Tetragonal NaAgHgSiTe4 from first principles

This crystal was derived from Na2ZnSiSe4 (I-4; itself a constructed crystal) by replacing Se by Te, then replacing 50% of the Na by Ag in an ordered pattern, then replacing Zn by Hg.

Method
Our DFT code relaxed the cell in HSE06, with our DFT code's soft PAW datasets, plane waves to 420 eV, Gaussian smearing of 0.02 eV, and energies, forces and stresses corrected to twice the k-points along each axis by r2SCAN's change. A copy was also relaxed with r2SCAN (our DFT code) and the machine-learned potential PET-OMat-S.

Computing times, on virtual CPUs of a shared Intel Xeon server
Method | k-points | One run
HSE06 (our DFT code) | 3×3×3 | 2.7 min on 2 CPUs
r2SCAN (our DFT code) | 5×5×5 | 3.5 min on 2 CPUs
rSCAN (VASP) | 5×5×5 | not given
TASK (GPAW) | 5×5×5 | not given
HISS (our DFT code) | 3×3×3 | 2.3 min on 2 CPUs
PET-OMat-S | n/a | under 1 s on 1 CPU
One run is the wall time to compute the 8-atom cell from scratch, at fixed geometry with those k-points, plus any analysis of its bands, orbitals and charges, which differs between methods. Semilocal runs correct the energies, forces and stresses of HSE06 (our DFT code) and HISS (our DFT code) for a coarse k-mesh, and a single run's time leaves them out.

Spin-orbit coupling is left out of the properties listed below, though the crystal holds Hg and Te.

Structure
{"space_group": "I-4 (No. 82)", "abc_angstrom": [6.82, 6.82, 11.506], "angles": [90, 90, 90], "sites": [["Ag", "2a", 0, 0, 0], ["Na", "2d", 0.5, 0, 0.25], ["Si", "2c", 0, 0.5, 0.25], ["Hg", "2b", 0, 0, 0.5], ["Te", "8g", 0.2174, 0.2864, 0.3726]]}

Stability
At 0 K, HSE06 finds no imaginary vibration at the zone centre, though PBEsol in our DFT code finds a vibration that is very soft or unstable.

Properties
Property | Method and value
Band gap (eV) | HSE06 gives 1.49, r2SCAN gives 1.01
Formation energy (eV/atom) | HSE06 gives −0.379, r2SCAN gives −0.340, PET-OMat-S gives −0.280
Volume per atom (Å³) | HSE06 gives 33.44, r2SCAN gives 33.35, PET-OMat-S gives 34.34
Harmonic-mean electron mass (m_e) | r2SCAN gives 0.121

LDA in the program GPAW disagrees on the band gap, giving 0.52 eV. Local-orbital LDA in the program CP2K disagrees on the band gap, giving 0.57 eV.